Relaxed structures: Immm Li2PdO2(011) on P63/mmc WSe2(0001)

4 cells of Li2PdO2(011) on 6 of WSe2(0001), with [3-11] along [11-20]; the film is strained by −0.1% and −4.2% in the plane and +2.4% along its normal. The learned potential PET-MAD placed the film on the substrate, for up to three pairs of terminations. DFT then relaxed up to 6 Å on each side of the interface, with the rest of the substrate held and the rest of the film rigid, and the same atoms of each slab alone.

The interface (56 Li, 56 O, 28 Pd, 48 Se and 24 W atoms), relaxed in r2SCAN+rVV10:
212
Lattice="-6.5986 0 0 1.6497 -8.5719 0 0 0 64" pbc="T T F"
Se -3.293 -7.626 7.643
Se 0.006 -7.626 7.643
Se -4.942 -4.769 7.643
Se -1.643 -4.769 7.643
Se -3.293 -1.912 7.643
Se 0.006 -1.912 7.643
W -4.945 -6.674 9.306
W -1.646 -6.674 9.306
W -3.296 -3.816 9.306
W 0.004 -3.816 9.306
W -4.945 -0.959 9.306
W -1.646 -0.959 9.306
Se -3.296 -7.627 10.967
Se 0.004 -7.627 10.967
Se -4.945 -4.769 10.967
Se -1.646 -4.769 10.967
Se -3.296 -1.912 10.967
Se 0.004 -1.912 10.967
Se -4.949 -6.667 14.283
Se -1.65 -6.667 14.283
Se -3.299 -3.81 14.283
Se 0 -3.81 14.283
Se -4.949 -0.952 14.283
Se -1.65 -0.952 14.283
W -3.299 -7.619 15.949
W 0 -7.619 15.949
W -4.949 -4.762 15.949
W -1.65 -4.762 15.949
W -3.299 -1.905 15.949
W 0 -1.905 15.949
Se -4.949 -6.667 17.615
Se -1.65 -6.667 17.615
Se -3.299 -3.81 17.615
Se 0 -3.81 17.615
Se -4.949 -0.952 17.615
Se -1.65 -0.952 17.615
Se -3.299 -7.619 20.824
Se 0 -7.619 20.824
Se -4.949 -4.762 20.824
Se -1.65 -4.762 20.824
Se -3.299 -1.905 20.824
Se 0 -1.905 20.824
W -4.949 -6.667 22.491
W -1.65 -6.667 22.491
W -3.299 -3.81 22.491
W 0 -3.81 22.491
W -4.949 -0.952 22.491
W -1.65 -0.952 22.491
Se -3.299 -7.619 24.157
Se 0 -7.619 24.157
Se -4.949 -4.762 24.157
Se -1.65 -4.762 24.157
Se -3.299 -1.905 24.157
Se 0 -1.905 24.157
Se -4.949 -8.565 27.382
Se -1.661 -8.563 27.397
Se -3.306 -5.705 27.396
Se -0.005 -5.712 27.386
Se -1.66 -2.853 27.393
Se -4.949 -2.849 27.388
W 0.003 -3.804 29.043
W -1.647 -0.939 29.044
W -4.957 -6.667 29.052
W -1.656 -6.652 29.056
W -3.315 -3.803 29.062
W -4.965 -0.951 29.059
Se -1.651 -8.565 30.705
Se 1.639 -8.567 30.727
Se -3.308 -5.71 30.728
Se -0.003 -5.705 30.712
Se -4.96 -2.853 30.735
Se -1.648 -2.847 30.697
Li -3.9 -6.838 33.295
Li 0.631 -4.699 33.295
Li -1.435 -2.552 33.321
Li -3.495 -0.408 33.32
O 0.845 -6.539 33.689
O -1.224 -4.394 33.671
O -3.29 -2.243 33.679
O -5.346 -0.101 33.698
Pd -1.105 -6.327 34.237
Pd -3.171 -4.181 34.229
Pd -5.234 -2.039 34.245
Pd 0.956 -8.47 34.255
O -0.983 -8.254 34.842
O -3.043 -6.109 34.828
O -5.109 -3.973 34.826
O -0.574 -1.831 34.842
Li -2.927 -8.011 35.329
Li -4.986 -5.873 35.323
Li -0.456 -3.737 35.322
Li -2.521 -1.589 35.328
Li -0.788 -8.068 36.737
Li -2.85 -5.922 36.731
Li -4.912 -3.78 36.729
Li -0.376 -1.64 36.735
O -2.737 -7.835 37.214
O -4.799 -5.693 37.21
O -0.263 -3.552 37.211
O -2.325 -1.408 37.214
Pd -4.675 -7.624 37.789
Pd -0.138 -5.481 37.789
Pd -2.2 -3.338 37.79
Pd -4.263 -1.195 37.79
O -0.016 -7.414 38.368
O -2.078 -5.271 38.368
O -4.14 -3.128 38.368
O -6.202 -0.985 38.368
Li -1.952 -7.161 38.84
Li -4.014 -5.018 38.84
Li 0.522 -2.875 38.84
Li -1.54 -0.732 38.84
Li 0.194 -7.193 40.273
Li -1.868 -5.05 40.273
Li -3.93 -2.907 40.273
Li -5.992 -0.764 40.273
O -1.744 -6.937 40.746
O -3.806 -4.794 40.746
O -5.868 -2.651 40.746
O -1.331 -0.508 40.746
Pd -3.682 -6.719 41.326
Pd 0.855 -4.576 41.326
Pd -1.207 -2.433 41.326
Pd -3.269 -0.29 41.326
O 0.983 -6.499 41.908
O -1.08 -4.356 41.908
O -3.142 -2.213 41.908
O -5.204 -0.07 41.908
Li 1.108 -8.389 42.38
Li -0.954 -6.246 42.38
Li -3.016 -4.103 42.38
Li -5.078 -1.96 42.38
Li -3.344 -8.421 43.812
Li 1.193 -6.278 43.812
Li -0.87 -4.135 43.812
Li -2.932 -1.992 43.812
O 1.317 -8.165 44.286
O -0.746 -6.022 44.286
O -2.808 -3.879 44.286
O -4.87 -1.736 44.286
Pd -0.622 -7.946 44.865
Pd -2.683 -5.803 44.865
Pd -4.746 -3.66 44.865
Pd -0.209 -1.517 44.865
O -2.556 -7.726 45.447
O -4.618 -5.583 45.447
O -0.081 -3.44 45.447
O -2.143 -1.297 45.447
Li -4.492 -7.473 45.92
Li 0.045 -5.33 45.92
Li -2.017 -3.187 45.92
Li -4.08 -1.044 45.92
Li -2.346 -7.505 47.352
Li -4.408 -5.362 47.352
Li 0.129 -3.219 47.352
Li -1.933 -1.076 47.352
O -4.284 -7.249 47.825
O 0.253 -5.106 47.825
O -1.809 -2.963 47.825
O -3.871 -0.82 47.825
Pd 0.377 -7.031 48.405
Pd -1.685 -4.888 48.405
Pd -3.747 -2.745 48.405
Pd -5.809 -0.602 48.405
O -1.557 -6.811 48.987
O -3.619 -4.668 48.987
O -5.682 -2.525 48.987
O -1.145 -0.382 48.987
Li -3.494 -6.558 49.459
Li -5.556 -4.415 49.459
Li -1.019 -2.272 49.459
Li -3.081 -0.129 49.459
Li -1.347 -6.59 50.892
Li -3.409 -4.447 50.892
Li -5.472 -2.304 50.892
Li -0.935 -0.161 50.892
O -1.223 -8.477 51.365
O -3.285 -6.334 51.365
O -5.348 -4.191 51.365
O -0.811 -2.048 51.365
Pd -3.163 -8.266 51.943
Pd -5.225 -6.123 51.943
Pd -0.688 -3.98 51.943
Pd -2.75 -1.837 51.943
O 1.5 -8.054 52.522
O -0.562 -5.911 52.522
O -2.624 -3.768 52.522
O -4.686 -1.625 52.522
Li -0.451 -7.824 52.98
Li -2.513 -5.681 52.98
Li -4.575 -3.538 52.98
Li -0.038 -1.395 52.98
Li -4.923 -7.898 54.403
Li -0.387 -5.755 54.403
Li -2.449 -3.612 54.403
Li -4.511 -1.469 54.403
O -0.285 -7.669 54.883
O -2.347 -5.526 54.883
O -4.409 -3.383 54.883
O 0.128 -1.24 54.883
Pd -2.224 -7.457 55.482
Pd -4.286 -5.314 55.482
Pd 0.25 -3.171 55.482
Pd -1.812 -1.028 55.482
O -4.17 -7.249 56.062
O 0.367 -5.106 56.062
O -1.695 -2.963 56.062
O -3.757 -0.82 56.062
Li 0.581 -6.937 56.41
Li -1.481 -4.794 56.41
Li -3.543 -2.651 56.41
Li -5.605 -0.508 56.41

The strained slab of Immm Li2PdO2(011) alone (56 Li, 56 O and 28 Pd atoms), relaxed in r2SCAN+rVV10:
140
Lattice="-6.5986 0 0 1.6497 -8.5719 0 0 0 38.4" pbc="T T F"
Li -3.883 -6.815 7.655
Li 0.653 -4.671 7.657
Li -1.409 -2.527 7.656
Li -3.471 -0.385 7.657
O 0.866 -6.501 8.005
O -1.196 -4.359 8.004
O -3.259 -2.216 8.004
O -5.32 -0.072 8.003
Pd 0.983 -8.436 8.586
Pd -1.079 -6.294 8.586
Pd -3.141 -4.151 8.586
Pd -5.204 -2.007 8.586
O -0.958 -8.224 9.185
O -3.02 -6.082 9.185
O -5.082 -3.938 9.184
O -0.546 -1.796 9.185
Li -2.917 -7.997 9.663
Li -4.971 -5.855 9.661
Li -0.441 -3.711 9.662
Li -2.501 -1.568 9.663
Li -0.795 -8.073 11.088
Li -2.855 -5.93 11.088
Li -4.919 -3.788 11.088
Li -0.382 -1.643 11.088
O -2.746 -7.843 11.545
O -4.808 -5.701 11.545
O -0.272 -3.558 11.545
O -2.334 -1.415 11.545
Pd -4.683 -7.63 12.124
Pd -0.145 -5.488 12.124
Pd -2.208 -3.344 12.124
Pd -4.27 -1.201 12.124
O -0.023 -7.42 12.703
O -2.085 -5.277 12.703
O -4.147 -3.134 12.703
O -6.209 -0.991 12.703
Li -1.959 -7.167 13.175
Li -4.021 -5.024 13.175
Li 0.515 -2.881 13.175
Li -1.547 -0.738 13.175
Li 0.187 -7.199 14.608
Li -1.875 -5.056 14.608
Li -3.937 -2.913 14.608
Li -5.999 -0.77 14.608
O -1.751 -6.943 15.081
O -3.813 -4.8 15.081
O -5.875 -2.657 15.081
O -1.339 -0.514 15.081
Pd -3.689 -6.724 15.661
Pd 0.847 -4.581 15.661
Pd -1.215 -2.438 15.661
Pd -3.277 -0.295 15.661
O 0.975 -6.504 16.243
O -1.087 -4.361 16.243
O -3.149 -2.218 16.243
O -5.211 -0.075 16.243
Li 1.101 -8.394 16.715
Li -0.961 -6.251 16.715
Li -3.023 -4.108 16.715
Li -5.085 -1.965 16.715
Li -3.351 -8.426 18.147
Li 1.185 -6.283 18.147
Li -0.877 -4.14 18.147
Li -2.939 -1.997 18.147
O 1.309 -8.17 18.621
O -0.753 -6.027 18.621
O -2.815 -3.884 18.621
O -4.877 -1.742 18.621
Pd -0.629 -7.952 19.2
Pd -2.691 -5.809 19.2
Pd -4.753 -3.666 19.2
Pd -0.216 -1.523 19.2
O -2.563 -7.732 19.782
O -4.625 -5.589 19.782
O -0.089 -3.446 19.782
O -2.151 -1.303 19.782
Li -4.499 -7.479 20.255
Li 0.037 -5.336 20.255
Li -2.025 -3.193 20.255
Li -4.087 -1.05 20.255
Li -2.353 -7.511 21.687
Li -4.415 -5.368 21.687
Li 0.121 -3.225 21.687
Li -1.941 -1.082 21.687
O -4.291 -7.255 22.16
O 0.246 -5.112 22.16
O -1.817 -2.969 22.16
O -3.879 -0.826 22.16
Pd 0.37 -7.036 22.74
Pd -1.693 -4.893 22.74
Pd -3.755 -2.75 22.74
Pd -5.817 -0.608 22.74
O -1.565 -6.816 23.322
O -3.627 -4.673 23.322
O -5.689 -2.53 23.322
O -1.152 -0.387 23.322
Li -3.501 -6.563 23.794
Li -5.563 -4.42 23.794
Li -1.026 -2.277 23.794
Li -3.088 -0.135 23.794
Li -1.355 -6.595 25.227
Li -3.417 -4.452 25.227
Li -5.479 -2.309 25.227
Li -0.942 -0.166 25.227
O -1.231 -8.482 25.7
O -3.293 -6.339 25.7
O -5.355 -4.197 25.7
O -0.818 -2.054 25.7
Pd -3.17 -8.272 26.278
Pd -5.232 -6.129 26.278
Pd -0.696 -3.986 26.278
Pd -2.757 -1.843 26.278
O 1.492 -8.059 26.857
O -0.57 -5.916 26.857
O -2.632 -3.773 26.857
O -4.694 -1.63 26.857
Li -0.458 -7.83 27.315
Li -2.52 -5.687 27.315
Li -4.582 -3.544 27.315
Li -0.046 -1.401 27.315
Li -4.93 -7.904 28.738
Li -0.394 -5.761 28.738
Li -2.456 -3.618 28.738
Li -4.518 -1.475 28.738
O -0.292 -7.675 29.218
O -2.354 -5.532 29.218
O -4.416 -3.389 29.218
O 0.12 -1.246 29.218
Pd -2.231 -7.462 29.817
Pd -4.293 -5.319 29.817
Pd 0.243 -3.176 29.817
Pd -1.819 -1.034 29.817
O -4.177 -7.254 30.397
O 0.36 -5.112 30.397
O -1.702 -2.969 30.397
O -3.765 -0.826 30.397
Li 0.574 -6.942 30.745
Li -1.489 -4.8 30.745
Li -3.551 -2.656 30.745
Li -5.613 -0.513 30.745
